Relaxed point defects in CaSiN2 (Pbca)

Each is one defect in a periodic cell, named by the atoms that it adds and removes. Nearby atoms may have rearranged, and its site needn't be the most stable one. Unless it was free, the lattice is the bulk crystal's, which may come from another functional.

C in place of one N atom (CCa32N63Si32, charge -1), relaxed in r2SCAN:
128
Lattice="10.2352 0 0 0 10.2827 0 0 0 14.581" pbc="T T T"
N 9.936 8.375 0.041
N 7.959 3.218 0.076
N 4.798 8.371 0.11
Ca 3.782 5.256 0.822
Ca 9.034 0.162 0.895
Si 1.459 2.758 0.899
Ca 8.889 5.286 0.881
Si 1.102 7.862 0.946
Ca 3.81 0.237 0.97
Si 6.542 2.747 0.97
Si 6.243 7.893 0.953
N 0.686 4.281 1.373
N 7.019 9.384 1.443
N 5.799 4.255 1.453
N 1.88 9.313 1.483
N 0.668 6.906 2.327
C 1.87 1.816 2.366
N 6.921 1.778 2.361
N 5.936 6.951 2.38
Ca 3.55 7.894 2.645
Ca 9.375 2.786 2.665
Si 1.166 5.277 2.723
Ca 8.625 7.913 2.66
Si 1.404 0.128 2.789
Si 6.51 0.123 2.769
Ca 4.138 2.862 2.779
Si 6.297 5.288 2.767
N 2.878 5.041 3.007
N 7.976 4.893 3.072
N 4.841 9.995 3.091
N 9.944 9.979 3.098
N 0.31 4.87 4.198
N 5.411 4.929 4.227
N 7.379 10.054 4.24
N 2.271 9.996 4.274
Si 3.956 0.099 4.541
Si 9.068 0.112 4.536
Si 3.72 5.299 4.509
Si 8.866 5.26 4.519
Ca 0.948 7.949 4.544
Ca 6.763 2.785 4.569
Ca 6.096 7.951 4.637
Ca 1.554 2.721 4.687
N 9.456 1.771 4.944
N 8.465 6.917 4.93
N 4.439 1.736 4.971
N 3.278 6.924 4.965
N 3.236 4.205 5.791
N 8.369 4.228 5.844
N 4.449 9.356 5.876
N 9.566 9.367 5.862
Si 4.014 2.727 6.329
Si 9.112 2.729 6.349
Si 8.811 7.871 6.34
Ca 1.345 0.09 6.44
Ca 6.428 0.182 6.402
Ca 1.241 5.298 6.377
Ca 6.36 5.28 6.399
Si 3.677 7.869 6.36
N 0.301 3.219 7.223
N 5.41 3.24 7.233
N 7.374 8.366 7.191
N 2.855 1.918 7.35
N 2.288 8.358 7.286
N 7.976 1.923 7.387
N 4.827 7.034 7.36
N 9.94 7.052 7.379
Si 1.439 2.389 8.245
Ca 3.876 4.984 8.154
Ca 9.008 4.991 8.164
Si 6.245 7.544 8.226
Ca 3.811 10.144 8.172
Ca 8.907 10.125 8.169
Si 6.551 2.421 8.256
Si 1.12 7.531 8.267
N 0.682 0.89 8.74
N 1.876 6.027 8.741
N 7.01 6.055 8.718
N 5.791 0.931 8.76
N 6.937 3.382 9.645
N 5.879 8.503 9.629
N 1.792 3.33 9.666
N 0.743 8.482 9.672
Ca 9.273 2.362 9.932
Ca 3.529 7.503 9.946
Ca 4.117 2.353 9.991
Si 6.498 5.03 10.036
Ca 8.644 7.478 9.972
Si 1.388 4.99 10.06
Si 1.172 10.139 10.066
Si 6.294 10.151 10.054
N 2.868 0.193 10.337
N 4.808 5.382 10.321
N 9.935 5.353 10.348
N 7.979 0.241 10.352
N 0.303 0.218 11.536
N 5.426 0.201 11.525
N 2.264 5.354 11.52
N 7.365 5.428 11.489
Si 3.961 5.019 11.805
Si 9.033 5.012 11.799
Si 3.733 10.143 11.811
Si 8.843 10.146 11.824
Ca 6.73 2.342 11.868
Ca 0.972 7.508 11.935
Ca 6.086 7.539 11.923
Ca 1.526 2.372 12.004
N 9.369 3.342 12.177
N 4.452 3.379 12.201
N 3.315 8.499 12.228
N 8.432 8.49 12.198
N 3.25 0.926 13.103
N 8.326 0.892 13.137
N 9.527 6.047 13.117
N 4.454 6.071 13.115
Si 4.006 2.429 13.592
Si 9.076 2.401 13.611
Si 3.679 7.554 13.639
Si 8.784 7.551 13.613
Ca 1.291 5.025 13.694
Ca 6.445 4.984 13.671
Ca 1.267 10.136 13.731
Ca 6.295 10.182 13.753
N 0.307 1.956 14.406
N 5.38 1.944 14.539
N 2.804 3.299 14.476
N 2.247 7.053 14.489
N 7.36 7.069 14.486

C in place of one N atom (CCa32N63Si32, charge +1, atomic moments summing to 1.1 μB), loosely relaxed in r2SCAN:
128
Lattice="10.2352 0 0 0 10.2827 0 0 0 14.581" pbc="T T T"
N 2.895 3.286 0.037
N 8.018 3.192 0.119
N 4.821 8.358 0.072
N 9.937 8.375 0.079
Si 1.442 2.834 0.829
Ca 8.906 5.288 0.847
Ca 3.915 0.122 0.852
Ca 9.003 0.159 0.892
Ca 3.829 5.331 0.885
Si 1.118 7.865 0.945
Si 6.566 2.742 0.955
Si 6.24 7.886 0.958
N 5.826 4.255 1.433
N 0.671 4.244 1.458
N 1.893 9.355 1.472
N 6.995 9.39 1.461
C 1.681 1.703 2.253
N 6.889 1.809 2.389
N 0.767 6.92 2.355
N 5.871 6.942 2.374
Ca 8.633 7.875 2.648
Ca 4.256 2.838 2.699
Ca 9.189 2.864 2.699
Ca 3.541 7.927 2.699
Si 6.489 0.147 2.777
Si 1.183 5.277 2.776
Si 6.304 5.288 2.763
Si 1.336 10.264 2.838
N 7.999 4.974 3.048
N 2.861 4.881 3.063
N 9.895 9.959 3.099
N 4.794 10.076 3.053
N 0.311 4.929 4.243
N 5.419 4.881 4.212
N 2.255 10.008 4.263
N 7.343 10.083 4.257
Si 3.942 0.126 4.535
Si 3.736 5.26 4.53
Si 8.853 5.289 4.534
Si 9.035 0.117 4.554
Ca 6.11 7.941 4.642
Ca 6.689 2.746 4.694
Ca 1.562 2.821 4.737
Ca 0.938 7.86 4.67
N 4.311 1.788 4.922
N 9.483 1.775 4.909
N 3.314 6.91 4.929
N 8.437 6.936 4.944
N 8.355 4.223 5.824
N 4.449 9.365 5.838
N 3.241 4.231 5.852
N 9.542 9.378 5.87
Si 3.994 2.731 6.345
Si 9.119 2.729 6.324
Si 3.681 7.871 6.332
Ca 1.317 0.129 6.437
Ca 1.255 5.3 6.442
Ca 6.356 5.29 6.402
Si 8.792 7.878 6.359
Ca 6.441 0.128 6.454
N 0.324 3.209 7.171
N 5.435 3.208 7.187
N 2.259 8.356 7.206
N 7.374 8.364 7.229
N 2.869 1.912 7.381
N 7.988 1.916 7.361
N 9.94 7.048 7.361
N 4.819 7.053 7.356
Si 1.439 2.402 8.241
Si 6.563 2.404 8.239
Ca 3.897 4.997 8.167
Ca 8.995 4.982 8.165
Si 1.123 7.545 8.242
Si 6.232 7.541 8.243
Ca 3.8 10.12 8.176
Ca 8.914 10.131 8.186
N 0.673 0.915 8.741
N 5.797 0.916 8.748
N 6.998 6.048 8.724
N 1.89 6.055 8.741
N 1.783 3.358 9.647
N 6.933 3.368 9.632
N 0.746 8.508 9.634
N 5.865 8.498 9.646
Ca 4.127 2.353 9.947
Ca 9.259 2.357 9.947
Ca 8.638 7.49 9.944
Si 1.386 5.012 10.049
Si 6.505 5.016 10.043
Ca 3.533 7.49 9.967
Si 6.289 10.147 10.057
Si 1.173 10.154 10.051
N 2.859 0.234 10.349
N 4.819 5.374 10.337
N 9.938 5.384 10.347
N 7.974 0.236 10.359
N 0.305 0.215 11.522
N 5.42 0.216 11.526
N 2.267 5.368 11.509
N 7.372 5.4 11.503
Si 3.957 5.009 11.803
Si 9.05 5.022 11.801
Si 8.852 10.145 11.817
Si 3.731 10.157 11.815
Ca 6.712 2.335 11.856
Ca 1.568 2.352 11.913
Ca 0.952 7.516 11.871
Ca 6.095 7.506 11.905
N 4.397 3.36 12.202
N 9.411 3.354 12.186
N 3.298 8.512 12.225
N 8.435 8.495 12.216
N 3.244 0.926 13.132
N 8.363 0.899 13.141
N 4.443 6.055 13.12
N 9.554 6.053 13.126
Si 4.023 2.417 13.608
Si 9.099 2.406 13.598
Si 3.682 7.55 13.615
Si 8.797 7.552 13.627
Ca 6.446 4.985 13.677
Ca 1.35 5.059 13.658
Ca 1.254 10.119 13.681
Ca 6.365 10.137 13.7
N 0.365 1.974 14.378
N 5.424 1.928 14.511
N 2.262 7.072 14.499
N 7.384 7.063 14.519

C in place of one N atom (CCa32N63Si32, atomic moments summing to 0.5 μB), loosely relaxed in r2SCAN:
128
Lattice="10.2352 0 0 0 10.2827 0 0 0 14.581" pbc="T T T"
N 9.947 8.375 0.049
N 7.985 3.199 0.112
N 4.811 8.367 0.098
Si 1.433 2.775 0.842
Ca 3.793 5.252 0.835
Ca 9.03 0.146 0.877
Ca 3.88 0.18 0.927
Ca 8.896 5.294 0.871
Si 6.54 2.749 0.965
Si 1.11 7.871 0.951
Si 6.248 7.895 0.956
N 0.67 4.23 1.436
N 5.811 4.265 1.441
N 7.006 9.398 1.448
N 1.889 9.352 1.484
C 1.904 1.748 2.272
N 0.705 6.907 2.334
N 6.872 1.801 2.388
N 5.929 6.954 2.385
Ca 9.238 2.808 2.648
Ca 3.559 7.884 2.648
Si 1.174 5.271 2.75
Ca 8.621 7.909 2.665
Si 1.371 0.07 2.823
Si 6.496 0.131 2.779
Ca 4.238 2.831 2.768
Si 6.303 5.29 2.766
N 2.872 4.963 3.025
N 7.986 4.913 3.067
N 4.819 10.011 3.086
N 9.923 9.983 3.096
N 0.316 4.892 4.22
N 5.415 4.907 4.221
N 7.368 10.063 4.247
N 2.248 10.021 4.289
Si 3.946 0.102 4.547
Si 9.055 0.119 4.543
Si 3.724 5.276 4.516
Si 8.866 5.271 4.526
Ca 6.738 2.771 4.648
Ca 0.944 7.911 4.595
Ca 1.566 2.759 4.683
Ca 6.101 7.947 4.65
N 9.466 1.786 4.912
N 3.284 6.911 4.947
N 8.466 6.928 4.927
N 4.41 1.74 4.97
N 3.23 4.199 5.805
N 8.37 4.235 5.843
N 4.441 9.348 5.864
N 9.557 9.377 5.864
Si 4.008 2.723 6.341
Si 9.12 2.733 6.333
Si 3.674 7.86 6.349
Si 8.802 7.877 6.344
Ca 6.42 0.164 6.416
Ca 1.247 5.295 6.405
Ca 6.362 5.289 6.404
Ca 1.335 0.098 6.456
N 0.315 3.209 7.196
N 5.418 3.237 7.218
N 7.365 8.364 7.19
N 2.276 8.347 7.26
N 2.864 1.912 7.371
N 7.973 1.92 7.356
N 4.822 7.031 7.354
N 9.935 7.052 7.371
Si 1.437 2.389 8.243
Si 6.558 2.419 8.245
Ca 3.88 4.984 8.162
Ca 9.003 4.985 8.169
Si 6.237 7.542 8.225
Ca 3.813 10.126 8.171
Ca 8.899 10.132 8.17
Si 1.115 7.53 8.259
N 0.674 0.897 8.739
N 1.876 6.031 8.745
N 7.007 6.057 8.718
N 5.794 0.931 8.755
N 6.95 3.384 9.63
N 5.871 8.504 9.625
N 1.779 3.333 9.663
N 0.738 8.489 9.657
Ca 9.275 2.358 9.943
Ca 3.529 7.501 9.946
Ca 4.106 2.341 9.972
Si 6.503 5.029 10.035
Ca 8.637 7.482 9.959
Si 1.385 4.993 10.061
Si 1.169 10.142 10.058
Si 6.291 10.149 10.05
N 2.864 0.19 10.336
N 4.813 5.384 10.325
N 7.976 0.238 10.35
N 9.937 5.366 10.353
N 0.301 0.222 11.527
N 5.422 0.198 11.521
N 2.265 5.348 11.522
N 7.367 5.424 11.492
Ca 6.723 2.336 11.84
Si 3.963 5.013 11.802
Si 9.036 5.017 11.801
Si 3.731 10.138 11.809
Si 8.844 10.146 11.817
Ca 0.957 7.505 11.891
Ca 6.088 7.526 11.91
Ca 1.533 2.379 11.99
N 9.371 3.347 12.185
N 4.445 3.37 12.191
N 3.303 8.496 12.233
N 8.439 8.49 12.203
N 3.25 0.919 13.107
N 8.326 0.894 13.13
N 9.537 6.046 13.125
N 4.449 6.062 13.121
Si 4.007 2.422 13.582
Si 9.076 2.395 13.605
Si 3.683 7.549 13.638
Si 8.793 7.551 13.617
Ca 6.45 4.985 13.67
Ca 1.316 5.056 13.688
Ca 1.271 10.115 13.691
Ca 6.318 10.169 13.726
N 0.31 1.937 14.395
N 5.382 1.944 14.533
N 2.802 3.292 14.476
N 2.266 7.062 14.521
N 7.377 7.071 14.502
